Relaxed point defects in FeCo2B (Pnma)

Each is one defect in a periodic cell, named by the atoms that it adds and removes. Nearby atoms may have rearranged, and its site needn't be the most stable one. Unless it was free, the lattice is the bulk crystal's, which may come from another functional.

Mo in place of one Fe atom (B24Co48Fe23Mo, net moment 131.5 μB), relaxed in r2SCAN:
96
Lattice="-5.2559 -6.5226 -4.4399 -5.2559 6.5226 -4.4399 0 0 -13.3196" pbc="T T T"
Fe -7.99 -1.616 -19.443
Co -9.563 0.332 -19.291
Co -6.975 -3.581 -18.467
Co -6.942 0.337 -18.447
Co -6.942 2.925 -18.447
B -8.473 1.631 -18.129
B -7.301 -1.639 -17.411
Mo -5.197 -4.892 -17.222
Fe -5.152 1.631 -17.218
Co -8.824 -0.345 -17.07
Co -6.217 -2.882 -16.21
Co -6.197 -0.333 -16.232
Co -6.197 3.594 -16.232
Fe -7.782 1.631 -16.096
B -4.674 -1.628 -15.892
B -4.674 4.889 -15.892
B -5.84 1.631 -15.195
B -5.849 -4.892 -15.107
Fe -8.001 -1.616 -14.981
Fe -2.735 -1.645 -15.003
Co -4.307 -3.593 -14.851
Co -9.574 0.347 -14.854
Co -4.318 0.343 -14.849
Co -4.318 2.919 -14.849
Co -6.957 -3.592 -13.995
Co -6.942 0.346 -14.015
Co -1.719 0.32 -14.027
Co -6.942 2.915 -14.015
Fe -5.359 -1.622 -13.86
Fe -5.359 4.883 -13.86
B -8.472 1.631 -13.678
B -3.214 1.631 -13.661
B -7.297 -1.641 -12.963
B -2.045 -1.623 -12.971
Fe -5.152 -4.892 -12.776
Fe -5.156 1.631 -12.782
Co -3.568 -2.916 -12.63
Co -8.816 -0.346 -12.648
Co -3.569 -0.335 -12.619
Co -3.569 3.596 -12.619
Co -6.195 -2.924 -11.785
Co -0.961 -0.38 -11.77
Co -6.195 -0.343 -11.796
Co -6.195 3.604 -11.796
Fe -7.766 1.631 -11.664
Fe -2.549 1.631 -11.604
B -4.672 -1.631 -11.458
B -4.672 4.892 -11.458
B -5.846 -4.892 -10.75
B -5.841 1.631 -10.753
Fe -7.98 -1.637 -10.558
Fe -2.746 -1.645 -10.541
Co -9.538 0.325 -10.451
Co -4.318 -3.608 -10.414
Co -4.327 0.339 -10.401
Co -4.327 2.922 -10.401
Co -6.943 -3.606 -9.568
Co -6.929 0.338 -9.575
Co -1.702 0.331 -9.555
Co -6.929 2.923 -9.575
Fe -5.356 -1.639 -9.428
Fe -5.356 4.9 -9.428
B -8.458 1.631 -9.227
B -3.219 1.631 -9.226
B -7.283 -1.657 -8.53
B -2.041 -1.62 -8.523
Fe -5.15 -4.892 -8.328
Fe -5.153 1.631 -8.326
Co -3.56 -2.915 -8.208
Co -8.797 -0.369 -8.196
Co -3.575 -0.339 -8.184
Co -3.575 3.6 -8.184
Co -6.19 -0.348 -7.351
Co -6.19 3.609 -7.351
Co -6.187 -2.922 -7.35
Co -0.939 -0.337 -7.345
Fe -7.767 1.631 -7.201
Fe -2.533 1.631 -7.195
B -4.663 -1.631 -7.019
B -4.663 4.892 -7.019
B -5.835 -4.892 -6.277
B -5.843 1.631 -6.301
Fe -2.724 -1.624 -6.118
Co -4.282 -3.586 -6.011
Co -4.322 0.338 -5.963
Co -4.322 2.923 -5.963
Co -1.687 0.344 -5.128
Fe -5.356 -1.646 -4.986
Fe -5.356 4.907 -4.986
B -3.215 1.631 -4.798
B -2.027 -1.604 -4.09
Co -3.541 -2.892 -3.756
Co -3.567 -0.336 -3.75
Co -3.567 3.597 -3.75
Co -0.931 -0.339 -2.91
Fe -2.517 1.631 -2.775

Mo in place of one Co atom (B24Co47Fe24Mo, net moment 132.1 μB), relaxed in r2SCAN:
96
Lattice="-5.2559 -6.5226 -4.4399 -5.2559 6.5226 -4.4399 0 0 -13.3196" pbc="T T T"
Fe -7.96 -1.713 -19.439
Mo -9.538 0.331 -19.303
Co -6.921 2.945 -18.466
Co -6.924 -3.625 -18.439
Co -6.928 0.354 -18.441
B -8.433 1.713 -18.028
B -7.287 -1.616 -17.412
Fe -5.156 -4.885 -17.226
Fe -5.153 1.627 -17.218
Co -8.803 -0.358 -17.032
Co -6.203 -2.911 -16.228
Co -6.201 -0.338 -16.218
Co -6.216 3.586 -16.224
Fe -7.785 1.624 -16.031
B -4.68 -1.615 -15.896
B -4.678 4.831 -15.92
B -5.887 -4.822 -15.196
B -5.836 1.61 -15.185
Fe -7.991 -1.626 -14.978
Fe -2.728 -1.624 -15.024
Co -4.318 2.897 -14.855
Co -4.31 -3.553 -14.841
Co -9.584 0.345 -14.836
Co -4.31 0.331 -14.849
Co -6.956 -3.578 -13.993
Co -6.942 0.338 -13.997
Co -1.691 0.336 -14.028
Co -6.95 2.907 -14.005
Fe -5.357 -1.62 -13.851
Fe -5.386 4.826 -13.861
B -8.472 1.625 -13.667
B -3.211 1.62 -13.68
B -2.05 -1.648 -13.008
B -7.298 -1.626 -12.949
Fe -5.147 1.636 -12.773
Fe -5.157 -4.829 -12.731
Co -3.552 -2.914 -12.605
Co -8.819 -0.338 -12.627
Co -3.562 -0.341 -12.629
Co -3.556 3.606 -12.639
Co -6.202 -2.897 -11.766
Co -0.983 -0.375 -11.825
Co -6.189 -0.331 -11.786
Co -6.204 3.601 -11.782
Fe -2.54 1.633 -11.652
Fe -7.78 1.631 -11.642
B -4.67 4.885 -11.458
B -4.664 -1.62 -11.448
B -5.846 -4.885 -10.729
B -5.839 1.636 -10.746
Fe -7.985 -1.619 -10.546
Fe -2.732 -1.624 -10.541
Co -4.32 -3.595 -10.395
Co -9.571 0.344 -10.413
Co -4.311 0.349 -10.411
Co -4.318 2.928 -10.409
Co -6.943 -3.601 -9.569
Co -6.93 0.346 -9.57
Co -1.697 0.353 -9.571
Co -6.944 2.92 -9.565
Fe -5.353 -1.618 -9.417
Fe -5.357 4.895 -9.428
B -8.467 1.617 -9.233
B -3.215 1.64 -9.233
B -7.289 -1.653 -8.523
B -2.044 -1.621 -8.515
Fe -5.15 -4.897 -8.34
Fe -5.147 1.635 -8.331
Co -3.562 -2.915 -8.187
Co -8.805 -0.376 -8.222
Co -3.568 -0.334 -8.189
Co -3.571 3.61 -8.18
Co -6.173 -2.935 -7.356
Co -0.919 -0.327 -7.372
Co -6.174 3.621 -7.359
Co -6.216 -0.346 -7.339
Fe -7.725 1.667 -7.256
Fe -2.523 1.634 -7.205
B -4.669 -1.625 -7.013
B -4.66 4.906 -7.009
B -5.832 -4.891 -6.315
B -5.836 1.628 -6.298
Fe -2.725 -1.627 -6.122
Co -4.304 -3.6 -5.971
Co -4.318 0.34 -5.972
Co -4.309 2.919 -5.974
Co -1.689 0.336 -5.141
Fe -5.357 -1.63 -4.986
Fe -5.352 4.893 -4.989
B -3.209 1.624 -4.801
B -2.042 -1.625 -4.091
Co -3.571 -2.917 -3.752
Co -3.571 -0.339 -3.758
Co -3.565 3.576 -3.759
Co -0.93 -0.336 -2.92
Fe -2.519 1.625 -2.771

Mo in place of one B atom (B23Co48Fe24Mo, net moment 131.2 μB), relaxed in r2SCAN:
96
Lattice="-5.2559 -6.5226 -4.4399 -5.2559 6.5226 -4.4399 0 0 -13.3196" pbc="T T T"
Fe -8.049 -1.696 -19.469
Co -9.66 0.338 -19.321
Co -6.662 -0.1 -18.562
Co -6.662 3.361 -18.562
Co -6.965 -3.626 -18.458
Mo -7.943 1.631 -18.117
B -7.295 -1.713 -17.438
Fe -5.21 1.631 -17.251
Fe -5.163 -4.892 -17.211
Co -8.797 -0.408 -17.065
Co -6.265 -2.938 -16.218
Co -6.249 -0.345 -16.218
Co -6.249 3.607 -16.218
B -4.719 -1.64 -15.914
B -4.719 4.902 -15.914
Fe -7.87 1.631 -15.781
B -5.875 -4.892 -15.171
B -5.89 1.631 -15.207
Fe -8.005 -1.633 -14.974
Fe -2.793 -1.566 -15.03
Co -4.404 -3.6 -14.882
Co -4.362 0.359 -14.866
Co -4.362 2.903 -14.866
Co -9.613 0.327 -14.835
Co -6.968 -3.606 -13.984
Co -6.936 0.321 -13.961
Co -1.709 0.365 -14.018
Co -6.936 2.94 -13.961
Fe -5.363 -1.64 -13.867
Fe -5.363 4.901 -13.867
B -3.244 1.631 -13.67
B -8.482 1.631 -13.649
B -7.301 -1.629 -12.956
B -2.039 -1.548 -12.998
Fe -5.154 -4.892 -12.795
Fe -5.172 1.631 -12.77
Co -3.541 -2.854 -12.625
Co -8.834 -0.345 -12.626
Co -3.596 -0.311 -12.629
Co -3.596 3.573 -12.629
Co -6.201 -2.923 -11.786
Co -6.189 -0.351 -11.778
Co -1.009 -0.324 -11.778
Co -6.189 3.612 -11.778
Fe -7.764 1.631 -11.662
Fe -2.552 1.631 -11.631
B -4.671 -1.624 -11.457
B -4.671 4.886 -11.457
B -5.862 -4.892 -10.75
B -5.838 1.631 -10.751
Fe -7.987 -1.63 -10.56
Fe -2.749 -1.628 -10.535
Co -4.357 -3.588 -10.395
Co -4.33 0.343 -10.395
Co -9.548 0.372 -10.44
Co -4.33 2.918 -10.395
Co -6.967 -3.604 -9.57
Co -6.944 0.347 -9.599
Co -6.944 2.914 -9.599
Co -1.712 0.345 -9.544
Fe -5.375 -1.629 -9.438
Fe -5.375 4.891 -9.438
B -8.469 1.631 -9.26
B -3.234 1.631 -9.225
B -7.305 -1.669 -8.534
B -2.045 -1.632 -8.516
Fe -5.167 -4.892 -8.339
Fe -5.136 1.631 -8.274
Co -3.578 -2.916 -8.187
Co -3.578 -0.358 -8.191
Co -8.767 -0.314 -8.158
Co -3.578 3.619 -8.191
Co -6.159 -0.374 -7.453
Co -6.159 3.635 -7.453
Co -6.198 -2.935 -7.346
Co -0.945 -0.339 -7.346
Fe -7.69 1.631 -7.342
Fe -2.532 1.631 -7.214
B -4.678 -1.642 -6.968
B -4.678 4.903 -6.968
B -5.85 -4.892 -6.325
B -5.899 1.631 -6.167
Fe -2.731 -1.631 -6.12
Co -4.292 -3.634 -6
Co -4.31 0.321 -5.992
Co -4.31 2.94 -5.992
Co -1.711 0.343 -5.13
Fe -5.245 -1.821 -4.871
Fe -5.245 5.083 -4.871
B -3.243 1.631 -4.81
B -2.049 -1.592 -4.094
Co -3.605 -0.334 -3.769
Co -3.605 3.595 -3.769
Co -3.511 -2.947 -3.718
Co -0.942 -0.327 -2.906
Fe -2.551 1.631 -2.775
